Relaxed structures from a DFT study of the reaction Si-N + HCl → Si-Cl + H-N of one molecule with one Si-N bond in hydrogenated amorphous silicon carbonitride (SiCN:H) with 39% H (modelled as Si36N22C28H54)

They can include metastable forms, forms that only their symmetry keeps from distorting, and reference structures, such as a clean host or a free molecule. Many lattices were held, and may come from another functional. Learned potentials proposed many of the starting structures, and made any amorphous part.

A cell of the film after the gas was taken out (28 C, 54 H, 22 N and 36 Si atoms), relaxed in r2SCAN+rVV10:
140
Lattice="11.5693 0.2679 -0.4327 0.2692 11.4984 0.0281 -0.4302 0.0328 11.6362" pbc="T T T"
C 7.899 11.14 0.093
Si 8.844 1.055 0.296
H 8.299 3.469 0.266
C 5.399 6.96 0.308
N 4.987 3.052 0.375
H 0.426 3.527 0.55
H 0.513 5.426 0.58
H 11.443 8.524 0.703
H 3.588 9.805 0.684
C 0.212 2.482 0.761
Si 3.441 3.742 0.929
C 8.042 2.663 0.973
H 11.046 2.773 1.13
Si 3.699 6.854 1.06
H 6.17 6.899 1.084
C 0.757 8.906 1.108
H 4.808 10.885 1.059
C 5.076 0.319 1.22
Si 1.792 1.573 1.173
Si 0.376 10.737 1.176
C 10.196 0.359 1.535
Si 6.302 3.145 1.541
Si 7.004 11.088 1.796
N 1.812 11.483 1.826
H 10.738 1.253 1.874
H 8.608 2.914 1.889
H 6.454 4.577 1.921
C 3.387 5.26 1.946
C 2.931 2.468 2.255
H 4.088 8.977 2.291
H 11.588 6.921 2.403
H 4.304 5.111 2.543
C 3.492 8.076 2.476
Si 4.337 1.307 2.589
Si 1.679 8.493 2.691
N 6.302 9.837 2.831
N 7.814 0.421 2.945
N 5.746 2.271 2.961
H 6.895 9.049 3.097
Si 9.71 11.319 3.208
H 9.661 9.831 3.278
Si 2.141 5.524 3.413
C 0.935 6.937 3.363
Si 2.142 11.374 3.505
H 5.654 6.797 3.645
N 1.484 9.819 3.804
C 3.675 0.129 3.893
Si 2.111 2.699 3.892
N 1.165 4.15 3.893
Si 6.9 1.481 3.98
Si 4.321 7.361 4.025
N 1.064 1.303 4.122
Si 5.366 10.42 4.229
H 7.34 3.655 4.263
H 0.661 7.068 4.419
N 7.753 2.802 4.641
N 3.362 5.955 4.635
N 10.293 0.269 4.748
H 10.792 5.76 4.667
H 1.2 9.534 4.728
Si 11.4 1.622 4.885
N 10.524 3.125 4.899
H 5.471 4.451 4.962
C 5.936 0.418 5.15
Si 0.006 4.255 5.23
H 9.571 8.678 5.248
C 4.77 8.841 5.156
C 3.252 2.812 5.428
Si 4.188 1.103 5.453
Si 4.087 4.573 5.488
H 8.586 5.622 5.498
H 3.892 9.137 5.749
Si 8.984 3.173 5.775
H 5.535 8.501 5.874
H 8.37 9.801 5.906
H 6.538 0.257 6.052
C 9.36 9.362 6.076
H 1.558 10.18 6.218
Si 10.684 10.671 6.216
C 8.682 4.925 6.338
H 0.822 8.557 6.304
N 0.964 4.247 6.676
N 0.762 1.484 6.786
H 1.519 5.095 6.809
C 0.821 9.562 6.751
N 3.841 0.325 6.942
Si 1.931 2.814 6.861
H 7.741 4.955 6.901
H 9.478 5.294 6.996
H 9.317 8.769 6.996
H 4.537 10.897 7.002
N 8.564 2.157 7.176
N 4.093 4.978 7.167
H 7.611 2.516 7.335
H 4.202 5.952 7.432
H 7.209 11.054 7.948
C 10.659 11.543 7.904
H 5.525 2.94 7.959
Si 0.359 0.879 8.34
H 2.915 8.685 8.298
Si 8.839 0.969 8.409
Si 4.345 3.766 8.374
Si 1.695 9.544 8.399
Si 3.323 0.818 8.491
C 2.842 2.653 8.474
H 0.75 6.104 8.711
N 7.783 11.378 8.722
H 11.261 5.044 8.786
C 2.079 11.304 8.885
H 10.882 6.731 9.229
H 9.303 8.658 9.172
H 5.604 1.152 9.315
Si 10.935 10.395 9.429
N 0.215 2.207 9.519
C 0.12 5.736 9.526
H 4.677 4.437 9.646
N 0.647 8.925 9.667
C 4.697 0.74 9.766
H 6.684 9.324 9.844
Si 1.812 2.733 10.044
C 9.431 9.409 9.967
H 5.195 11.18 9.993
H 8.545 2.7 10.076
Si 7.802 10.278 10.103
C 9.024 1.713 10.168
Si 10.825 1.874 10.432
H 3.606 9.499 10.63
Si 1.937 11.304 10.715
H 9.691 8.847 10.87
N 2.031 4.111 11.108
Si 1.079 5.568 11.101
C 0.074 11.329 11.079
H 6.374 0.227 11.229
C 2.339 1.416 11.249
H 5.129 6.173 11.235
Si 1.397 8.557 11.228
C 2.786 9.765 11.306
Si 4.176 1.435 11.427
N 2.034 6.969 11.433
H 5.104 7.938 11.409

A cell of the film with the gas or its products, at a minimum along the reaction's path (28 C, 1 Cl, 55 H, 22 N and 36 Si atoms), relaxed in r2SCAN+rVV10:
142
Lattice="11.2505 -0.0813 -0.3651 -0.0861 11.3931 0.3412 -0.3669 0.3356 11.7494" pbc="T T T"
Si 7.015 0.413 -0.07
H 9.162 2.851 0.084
C 9.426 3.917 0.079
Si 10.937 8.059 0.14
H 3.551 0.823 0.249
H 6.002 1.438 0.305
H 0.149 5.909 0.305
Si 3.98 6.345 0.351
Si 2.495 8.705 0.366
Si 5.398 9.021 0.387
H 9.23 9.616 0.458
N 9.439 8.657 0.706
Si 8.119 7.531 0.946
N 0.962 9.293 0.88
N 2.59 7.124 1.041
H 9.525 4.265 1.109
N -0.041 6.497 1.118
Cl 1.395 2.865 1.224
N 3.887 9.447 1.18
H 6 5.199 1.3
H 0.194 3.166 1.573
C 5.141 5.728 1.731
C 6.581 8.37 1.662
H 8.82 11.182 1.726
C 7.74 11.327 1.859
H 9.639 6.253 2.056
H 7.729 0.797 2.19
Si 1.328 6.718 2.154
H 4.555 4.981 2.286
N 8.701 6.588 2.297
Si 0.899 9.579 2.572
H 9.298 9.369 2.811
Si 7.076 9.822 2.78
H -0.097 10.643 2.801
Si 5.708 7.124 2.869
H 11.011 4.633 3.043
Si 3.915 9.347 2.956
N 0.523 7.985 3.13
H 1.94 1.154 3.308
N 2.108 5.72 3.29
H 4.133 2.998 3.387
N 2.376 9.962 3.405
H 5.258 11.39 3.393
H 9.671 1.063 3.565
H 9.379 4.23 3.575
H 1.829 4.798 3.614
N 4.189 7.704 3.612
C 5.41 10.316 3.58
C 8.61 9.242 3.667
C 10.436 4.217 3.872
Si 8.562 7.376 3.87
H 10.729 3.173 4.005
N 6.881 7.007 4.171
C 1.829 0.929 4.372
H 5.277 2.066 4.384
C 4.416 2.748 4.418
C 9.332 0.661 4.526
Si 3.042 6.644 4.452
H 6.051 4.917 4.587
H 8.274 0.924 4.652
H 0.832 1.283 4.658
H 5.44 10.189 4.672
Si 0.301 8.012 4.843
Si 9.507 10.2 4.962
Si 1.779 10.524 4.951
H 6.501 6.955 5.112
C 10.002 6.998 5.131
H 9.886 1.174 5.323
Si 2.97 2.006 5.31
Si 4.959 4.291 5.345
C 0.068 9.843 5.342
Si 10.507 5.219 5.447
N 1.891 7.525 5.417
N 1.899 3.322 5.548
N 3.64 5.445 5.576
H 0.977 2.981 5.806
H 8.268 4.553 6.141
Si 2.306 4.672 6.498
C 9.265 4.498 6.601
H 7.89 9.299 6.579
C 8.971 9.515 6.628
C 2.414 10.035 6.635
N 0.742 5.31 6.732
H 5.009 10.752 6.741
H 6.398 2.986 6.782
H 9.49 3.437 6.79
N 3.531 1.401 6.876
Si 9.876 7.867 6.86
C 5.573 3.685 7.013
Si 2.101 8.139 7.011
H 6.771 6.069 7.073
Si 0.609 10.037 7.162
Si 3.71 11.047 7.422
H 0.665 6.002 7.483
H 8.899 0.606 7.582
H 4.243 7.517 7.653
C 0.409 8.272 7.824
Si 4.207 2.727 7.861
H 6.374 8.421 7.964
Si 6.337 5.038 8.073
Si 9.291 10.597 8.112
C 3.015 4.189 8.151
N 9.007 7.06 8.17
C 3.303 7.477 8.224
Si 9.232 5.316 8.27
H 6.392 11.214 8.463
H 2.133 3.843 8.718
H 0.321 0.286 8.841
C -0.088 10.723 8.758
N 6.031 8.628 8.903
H 6.031 1.809 9.039
H 10.518 5.025 8.98
H 7.968 3.463 9.118
C 7.797 4.55 9.135
Si 3.585 5.741 9.081
N 3.798 10.501 9.069
N 5.322 5.867 9.204
C 4.975 1.902 9.322
Si 0.432 9.01 9.54
Si 6.602 10.178 9.504
Si 3.487 8.801 9.575
C 8.413 9.826 9.563
Si 8.844 7.971 9.688
Si 4.315 0.271 9.958
Si 5.911 7.3 10.028
H 4.947 2.602 10.168
N 10.513 8.177 10.201
N 1.955 8.992 10.386
H 8.931 10.309 10.399
H 2.477 1.756 10.489
H 7.636 1.41 10.773
C 2.983 5.449 10.836
Si 7.684 5.125 10.907
H 1.886 5.422 10.89
C 7.613 7.036 10.908
C 2.867 0.86 10.994
H 3.321 4.42 11.037
C 4.503 7.992 11.008
C 5.71 10.762 11.09
H 10.014 4.352 11.306
H 1.947 11.559 11.442
H 6.434 4.62 11.532

A cell of the film with the gas or its products, at a minimum along the reaction's path (28 C, 1 Cl, 55 H, 22 N and 36 Si atoms), relaxed in r2SCAN+rVV10:
142
Lattice="11.2505 -0.0813 -0.3651 -0.0861 11.3931 0.3412 -0.3669 0.3356 11.7494" pbc="T T T"
H 10.329 4.065 -0.2
Si 6.999 0.399 -0.076
H 9.14 2.773 -0.008
C 9.313 3.848 0.136
H 3.552 0.798 0.231
Si 4.191 6.21 0.196
Si 10.994 7.878 0.157
H 5.994 1.436 0.287
Si 2.519 8.467 0.367
Si 5.404 8.968 0.361
H 9.335 9.483 0.476
N 9.497 8.516 0.733
N 2.676 6.798 0.799
Si 8.118 7.488 0.946
N 1.023 9.033 0.949
Cl 1.581 3.773 1.167
H 9.264 4.036 1.214
H 10.458 5.853 1.23
N 0.031 6.399 1.216
N 3.861 9.261 1.165
H 6.152 5.156 1.34
Si 1.586 5.815 1.64
C 6.589 8.363 1.647
C 5.262 5.69 1.694
H 8.802 11.145 1.7
C 7.727 11.312 1.849
H 7.744 0.785 2.179
H 4.651 4.936 2.215
N 8.71 6.564 2.328
H 8.3 5.637 2.446
H 11.069 7.328 2.432
Si 0.847 9.54 2.566
H 0.032 10.783 2.604
Si 7.046 9.819 2.771
Si 5.722 7.108 2.857
Si 3.875 9.271 2.935
H 9.284 9.408 2.875
H 10.806 4.825 3.025
H 2.242 1.016 3.184
H 4.083 3.033 3.338
N 2.06 5.71 3.273
N 0.067 8.235 3.33
H 5.175 11.362 3.29
N 2.322 9.813 3.427
C 5.348 10.299 3.524
H 9.569 1.088 3.612
N 4.181 7.647 3.573
H 9.362 4.077 3.72
H 1.823 4.811 3.7
C 8.571 9.265 3.704
H 10.935 3.307 3.909
C 10.43 4.274 3.886
Si 8.561 7.407 3.919
C 1.943 0.897 4.23
N 6.881 6.991 4.179
H 0.934 1.32 4.304
H 5.276 2.109 4.289
C 4.408 2.779 4.357
Si 2.974 6.657 4.397
H 6.021 4.944 4.526
C 9.238 0.688 4.577
H 5.37 10.225 4.622
H 8.175 0.934 4.705
Si 1.765 10.508 4.944
Si 0.204 8.093 4.987
Si 9.46 10.235 5.027
H 6.488 6.906 5.112
C 9.948 7.01 5.23
Si 2.995 1.987 5.255
Si 4.939 4.313 5.288
H 9.79 1.215 5.365
N 1.839 7.55 5.386
C 0.034 9.942 5.441
N 1.888 3.269 5.531
Si 10.519 5.236 5.484
N 3.601 5.448 5.52
H 0.979 2.909 5.815
H 8.365 4.371 6.235
Si 2.312 4.639 6.454
H 6.425 2.976 6.633
C 2.422 10.03 6.626
C 9.371 4.436 6.67
N 0.778 5.319 6.72
H 7.879 9.344 6.686
C 8.965 9.537 6.704
H 5.048 10.695 6.733
N 3.583 1.37 6.81
H 9.711 3.412 6.887
C 5.615 3.667 6.931
H 6.967 5.951 6.941
Si 9.854 7.873 6.923
Si 2.101 8.139 6.989
Si 0.633 10.076 7.224
Si 3.743 11.018 7.392
H 0.728 5.995 7.487
H 4.267 7.568 7.586
H 8.962 0.617 7.695
Si 4.26 2.698 7.791
C 0.416 8.281 7.831
H 6.489 8.483 7.915
Si 6.449 4.997 7.97
C 3.081 4.164 8.067
N 9.015 7.038 8.219
C 3.335 7.473 8.168
Si 9.335 10.598 8.198
Si 9.297 5.294 8.319
H 6.47 11.239 8.502
H 2.232 3.84 8.692
N 6.121 8.654 8.85
Si 3.709 5.718 8.946
C -0.044 10.702 8.85
H 6.039 1.768 9.029
N 5.438 5.913 9.019
N 3.807 10.471 9.045
H 8.038 3.413 9.103
C 7.843 4.496 9.118
H 10.571 5.047 9.058
C 4.976 1.872 9.282
H 0.274 11.642 9.313
Si 3.503 8.769 9.547
Si 6.649 10.183 9.529
Si 0.462 8.964 9.567
C 8.458 9.81 9.646
Si 8.878 7.939 9.737
Si 5.99 7.301 9.926
H 4.938 2.579 10.121
N 10.554 8.107 10.218
Si 4.223 11.637 10.276
N 1.99 8.915 10.389
H 2.414 1.663 10.483
H 8.979 10.29 10.481
C 3.297 5.28 10.703
H 7.622 1.375 10.755
H 3.797 4.307 10.802
H 2.229 5.09 10.831
Si 7.651 5.07 10.877
C 7.625 6.989 10.909
C 4.587 7.954 10.928
C 2.862 0.796 10.99
C 5.693 10.743 11.092
H 6.343 4.605 11.415
H 1.993 11.442 11.466

A cell of the film after the reaction (28 C, 1 Cl, 55 H, 22 N and 36 Si atoms), relaxed in r2SCAN+rVV10:
142
Lattice="11.2505 -0.0813 -0.3651 -0.0861 11.3931 0.3412 -0.3669 0.3356 11.7494" pbc="T T T"
H 10.324 4.063 -0.207
Si 6.995 0.4 -0.085
H 9.13 2.777 -0.002
C 9.308 3.852 0.133
Si 10.989 7.879 0.15
H 3.55 0.789 0.23
Si 4.186 6.213 0.189
H 5.99 1.438 0.278
Si 2.514 8.469 0.359
Si 5.399 8.971 0.353
H 9.336 9.49 0.489
N 9.492 8.517 0.724
N 2.671 6.801 0.791
Si 8.113 7.49 0.938
N 1.018 9.035 0.941
Cl 1.577 3.775 1.161
H 9.262 4.05 1.209
H 10.455 5.856 1.229
N 0.026 6.4 1.209
N 3.856 9.264 1.156
H 6.147 5.158 1.334
Si 1.582 5.817 1.634
C 6.584 8.366 1.639
C 5.257 5.693 1.688
H 8.799 11.151 1.694
C 7.724 11.315 1.841
H 7.738 0.789 2.17
H 4.644 4.941 2.209
N 8.703 6.564 2.32
H 8.288 5.64 2.439
H 11.058 7.33 2.424
Si 0.843 9.542 2.558
H 0.025 10.783 2.599
Si 5.716 7.112 2.85
Si 7.041 9.822 2.763
Si 3.87 9.275 2.926
H 9.281 9.41 2.868
H 10.84 4.773 3.024
H 2.205 1.031 3.18
H 4.078 3.034 3.329
N 2.059 5.711 3.265
N 0.067 8.234 3.32
H 5.171 11.367 3.278
N 2.317 9.82 3.418
C 5.343 10.304 3.514
H 9.562 1.087 3.604
N 4.176 7.652 3.565
H 9.343 4.12 3.703
H 1.825 4.811 3.693
C 8.567 9.265 3.695
H 10.863 3.269 3.943
C 10.417 4.264 3.888
Si 8.555 7.408 3.911
C 1.925 0.901 4.23
N 6.875 6.994 4.172
H 0.915 1.317 4.327
H 5.269 2.109 4.281
C 4.4 2.779 4.348
Si 2.971 6.66 4.39
H 6.017 4.941 4.515
C 9.231 0.686 4.568
H 5.365 10.233 4.612
H 8.167 0.929 4.694
Si 1.758 10.51 4.937
Si 0.199 8.093 4.978
Si 9.456 10.235 5.019
H 6.48 6.911 5.104
Si 2.986 1.991 5.247
C 9.944 7.011 5.221
Si 4.934 4.313 5.279
H 9.779 1.216 5.358
N 1.834 7.552 5.377
C 0.029 9.941 5.433
N 1.884 3.278 5.519
Si 10.514 5.237 5.478
N 3.599 5.452 5.512
H 0.972 2.922 5.797
H 8.362 4.367 6.233
Si 2.309 4.645 6.445
H 6.419 2.976 6.626
C 2.417 10.032 6.618
C 9.368 4.437 6.666
N 0.774 5.322 6.714
H 7.874 9.345 6.679
C 8.96 9.537 6.697
H 5.042 10.701 6.726
N 3.573 1.374 6.803
H 9.712 3.415 6.885
C 5.609 3.668 6.923
H 6.964 5.951 6.933
Si 9.848 7.874 6.916
Si 2.096 8.141 6.981
Si 0.628 10.076 7.217
Si 3.736 11.021 7.384
H 0.722 5.997 7.481
H 4.262 7.569 7.579
H 8.958 0.618 7.687
Si 4.253 2.701 7.783
C 0.411 8.282 7.823
H 6.484 8.484 7.908
Si 6.445 4.997 7.963
C 3.075 4.167 8.059
N 9.009 7.039 8.212
C 3.33 7.475 8.161
Si 9.33 10.599 8.191
Si 9.292 5.296 8.314
H 6.465 11.24 8.494
H 2.225 3.843 8.682
N 6.114 8.656 8.841
C -0.048 10.703 8.843
Si 3.704 5.72 8.939
H 6.033 1.771 9.02
N 5.433 5.914 9.011
N 3.801 10.474 9.037
H 8.033 3.414 9.098
C 7.837 4.497 9.113
H 10.565 5.051 9.055
C 4.971 1.875 9.274
H 0.27 11.643 9.306
Si 3.498 8.771 9.539
Si 6.644 10.184 9.521
Si 0.457 8.965 9.559
C 8.453 9.811 9.638
Si 8.873 7.942 9.73
Si 5.985 7.303 9.918
H 4.931 2.581 10.113
N 10.549 8.108 10.211
Si 4.219 11.639 10.268
N 1.985 8.916 10.381
H 2.416 1.671 10.486
H 8.972 10.29 10.476
H 7.618 1.376 10.746
C 3.292 5.283 10.696
H 3.796 4.311 10.795
H 2.225 5.089 10.824
Si 7.647 5.072 10.872
C 7.62 6.991 10.901
C 4.582 7.957 10.921
C 2.859 0.798 10.985
C 5.689 10.745 11.083
H 6.338 4.608 11.41
H 1.987 11.447 11.454

A cell of the film after the gas was taken out (28 C, 54 H, 22 N and 36 Si atoms), relaxed in r2SCAN+rVV10:
140
Lattice="11.2505 -0.0813 -0.3651 -0.0861 11.3931 0.3412 -0.3669 0.3356 11.7494" pbc="T T T"
Si 7.01 0.414 -0.071
H 9.185 2.843 0.085
C 9.465 3.905 0.082
Si 10.935 8.063 0.138
H 3.532 0.826 0.243
H 5.996 1.436 0.304
H 0.126 5.908 0.311
Si 3.979 6.345 0.354
Si 2.494 8.704 0.366
Si 5.397 9.02 0.386
H 9.226 9.621 0.457
N 9.439 8.663 0.706
Si 8.122 7.533 0.945
N 0.962 9.295 0.879
N 2.588 7.125 1.045
H 9.567 4.231 1.117
N -0.047 6.505 1.121
N 3.886 9.447 1.179
H 6.003 5.202 1.295
C 5.145 5.728 1.73
C 6.581 8.371 1.661
H 8.816 11.185 1.724
C 7.737 11.329 1.857
H 9.63 6.24 2.058
H 7.726 0.8 2.188
Si 1.321 6.721 2.155
H 4.564 4.98 2.288
N 8.698 6.591 2.299
Si 0.898 9.579 2.571
H 9.297 9.372 2.81
Si 7.075 9.823 2.779
H -0.096 10.645 2.8
Si 5.711 7.125 2.867
H 10.989 4.617 3.027
Si 3.915 9.346 2.954
N 0.519 7.988 3.13
H 1.95 1.157 3.291
N 2.108 5.713 3.281
H 4.146 3.004 3.388
N 2.375 9.962 3.403
H 5.256 11.389 3.394
H 9.664 1.069 3.567
H 9.368 4.225 3.585
N 4.188 7.702 3.607
C 5.409 10.315 3.58
H 1.776 4.825 3.655
C 8.609 9.245 3.666
C 10.429 4.216 3.873
Si 8.562 7.38 3.87
H 10.719 3.172 4.007
N 6.88 7.011 4.173
C 1.832 0.936 4.357
H 5.282 2.069 4.39
C 4.422 2.751 4.421
Si 3.042 6.642 4.447
C 9.329 0.664 4.527
H 0.834 1.292 4.639
H 6.054 4.921 4.593
H 8.27 0.925 4.656
H 5.439 10.186 4.672
Si 0.3 8.015 4.843
Si 1.778 10.529 4.946
Si 9.506 10.204 4.962
H 6.499 6.961 5.112
C 10.002 7.002 5.131
H 9.884 1.176 5.324
Si 2.973 2.01 5.307
Si 4.962 4.295 5.349
C 0.068 9.847 5.34
Si 10.505 5.221 5.443
N 1.891 7.524 5.413
N 1.9 3.325 5.546
N 3.639 5.447 5.575
H 0.976 2.985 5.799
H 8.266 4.557 6.14
Si 2.305 4.675 6.498
C 9.264 4.502 6.599
H 7.89 9.301 6.578
C 8.971 9.517 6.628
C 2.415 10.038 6.63
N 0.741 5.311 6.729
H 5.01 10.754 6.74
H 6.397 2.986 6.785
H 9.489 3.44 6.787
N 3.529 1.402 6.873
Si 9.876 7.869 6.859
C 5.574 3.686 7.018
Si 2.102 8.138 7.008
H 6.768 6.069 7.084
Si 0.609 10.039 7.16
Si 3.71 11.048 7.42
H 0.665 6.004 7.479
H 8.899 0.608 7.583
H 4.245 7.512 7.655
C 0.411 8.274 7.822
Si 4.205 2.727 7.86
H 6.375 8.415 7.971
Si 6.34 5.035 8.084
Si 9.291 10.598 8.112
C 3.013 4.189 8.151
N 9.008 7.062 8.169
C 3.303 7.476 8.223
Si 9.234 5.318 8.267
H 6.388 11.209 8.462
H 2.129 3.843 8.714
H 0.322 0.288 8.838
C -0.088 10.724 8.756
N 6.03 8.622 8.909
H 6.026 1.805 9.039
H 10.523 5.03 8.973
H 7.978 3.463 9.119
C 7.805 4.55 9.14
Si 3.584 5.739 9.085
N 3.796 10.5 9.067
N 5.32 5.861 9.213
C 4.97 1.9 9.322
Si 0.434 9.011 9.539
Si 6.6 10.176 9.505
Si 3.489 8.798 9.575
C 8.412 9.827 9.563
Si 8.845 7.972 9.688
Si 4.31 0.269 9.957
Si 5.915 7.292 10.035
H 4.943 2.6 10.167
N 10.514 8.18 10.199
N 1.956 8.99 10.386
H 8.929 10.311 10.398
H 2.464 1.749 10.475
H 7.629 1.409 10.77
C 2.975 5.446 10.842
Si 7.721 5.119 10.917
H 1.877 5.426 10.892
C 7.62 7.034 10.91
C 2.855 0.858 10.988
H 3.314 4.418 11.041
C 4.503 7.988 11.01
C 5.706 10.762 11.089
H 10.07 4.314 11.335
H 1.939 11.55 11.43
H 6.474 4.613 11.55

A cell of the film with the gas or its products, at a minimum along the reaction's path (28 C, 1 Cl, 55 H, 22 N and 36 Si atoms), relaxed in r2SCAN+rVV10:
142
Lattice="11.5693 0.2679 -0.4327 0.2692 11.4984 0.0281 -0.4302 0.0328 11.6362" pbc="T T T"
C 7.884 11.082 0.122
Si 8.829 0.995 0.323
H 8.283 3.413 0.293
C 5.367 6.904 0.322
N 4.971 2.993 0.403
H 0.408 3.465 0.578
H 0.484 5.357 0.605
H 11.42 8.464 0.734
H 3.571 9.742 0.714
C 0.195 2.42 0.789
C 8.026 2.608 1.001
Si 3.419 3.681 0.958
Si 3.674 6.792 1.088
H 6.142 6.983 1.091
C 0.735 8.845 1.139
H 4.796 10.824 1.088
Si 1.774 1.51 1.202
H 11.029 2.713 1.159
Si 0.357 10.675 1.206
C 5.063 0.26 1.25
C 10.179 0.301 1.565
Si 6.283 3.064 1.563
Si 6.991 11.023 1.824
H 10.721 1.194 1.904
H 8.593 2.856 1.918
H 6.433 4.514 1.943
N 1.794 11.421 1.855
C 3.367 5.198 1.975
H 7.719 5.566 2.221
C 2.913 2.406 2.284
H 4.066 8.915 2.319
H 11.575 6.85 2.418
Cl 8.696 6.387 2.47
C 3.47 8.013 2.505
Si 4.317 1.243 2.619
H 4.283 5.049 2.575
Si 1.657 8.429 2.721
N 6.291 9.772 2.857
N 7.798 0.365 2.972
N 5.728 2.215 2.989
H 6.873 8.968 3.103
Si 9.693 11.257 3.237
H 9.639 9.77 3.303
Si 2.12 5.462 3.445
C 0.914 6.873 3.388
Si 2.123 11.311 3.535
H 5.631 6.726 3.666
N 1.465 9.756 3.834
Si 2.093 2.637 3.922
N 1.147 4.087 3.925
Si 6.884 1.422 4.007
C 3.928 11.561 3.95
Si 4.303 7.296 4.051
N 1.046 1.24 4.151
H 7.269 3.599 4.35
Si 5.355 10.353 4.254
H 0.628 7 4.442
N 7.732 2.747 4.668
H 10.783 5.703 4.718
N 3.343 5.892 4.665
H 1.174 9.474 4.757
N 10.546 11.704 4.805
Si 11.382 1.559 4.915
N 10.507 3.062 4.929
H 5.452 4.392 4.982
C 5.92 0.356 5.175
C 4.762 8.773 5.182
Si -0.012 4.194 5.264
H 9.548 8.617 5.265
Si 4.172 1.036 5.481
C 3.237 2.747 5.456
Si 4.069 4.509 5.516
H 8.59 5.569 5.538
Si 8.966 3.115 5.802
H 3.887 9.068 5.781
H 5.532 8.431 5.891
H 8.353 9.735 5.939
H 6.525 0.196 6.075
C 9.345 9.295 6.1
H 1.543 10.113 6.247
Si 10.667 10.605 6.244
H 0.805 8.491 6.335
C 8.664 4.863 6.373
N 0.949 4.178 6.709
N 0.747 1.417 6.814
H 1.497 5.029 6.85
C 0.804 9.497 6.781
Si 1.916 2.748 6.891
H 7.716 4.895 6.924
N 3.826 0.26 6.972
H 9.454 5.216 7.047
H 9.306 8.694 7.015
H 4.524 10.833 7.032
N 8.544 2.087 7.197
N 4.085 4.912 7.195
H 7.584 2.43 7.343
H 4.195 5.885 7.461
C 10.642 11.478 7.933
H 5.51 2.868 7.982
H 7.201 10.983 7.975
H 2.897 8.619 8.329
Si 0.343 0.813 8.369
Si 8.823 0.906 8.436
Si 4.333 3.697 8.4
Si 1.677 9.479 8.43
Si 3.307 0.752 8.52
C 2.828 2.587 8.503
H 0.735 6.049 8.741
H 11.251 4.98 8.802
N 7.766 11.316 8.752
C 2.063 11.239 8.914
H 9.283 8.595 9.201
H 5.588 1.087 9.345
H 10.859 6.662 9.252
N 0.2 2.142 9.547
C 0.103 5.673 9.55
Si 10.916 10.33 9.459
H 4.669 4.367 9.672
N 0.628 8.862 9.697
C 4.681 0.676 9.796
H 6.665 9.263 9.877
C 9.413 9.344 9.998
H 5.179 11.117 10.025
H 8.531 2.642 10.102
Si 1.796 2.669 10.072
Si 7.786 10.215 10.133
C 9.007 1.653 10.195
Si 10.809 1.811 10.46
H 3.584 9.436 10.659
Si 1.919 11.241 10.744
H 9.668 8.778 10.9
N 2.013 4.048 11.136
Si 1.053 5.503 11.129
C 0.056 11.267 11.109
C 2.323 1.354 11.278
H 5.143 6.056 11.339
H 5.017 7.823 11.319
Si 1.374 8.494 11.259
C 2.766 9.701 11.338
H 6.628 11.667 11.285
Si 4.158 1.371 11.456
N 2.006 6.904 11.466
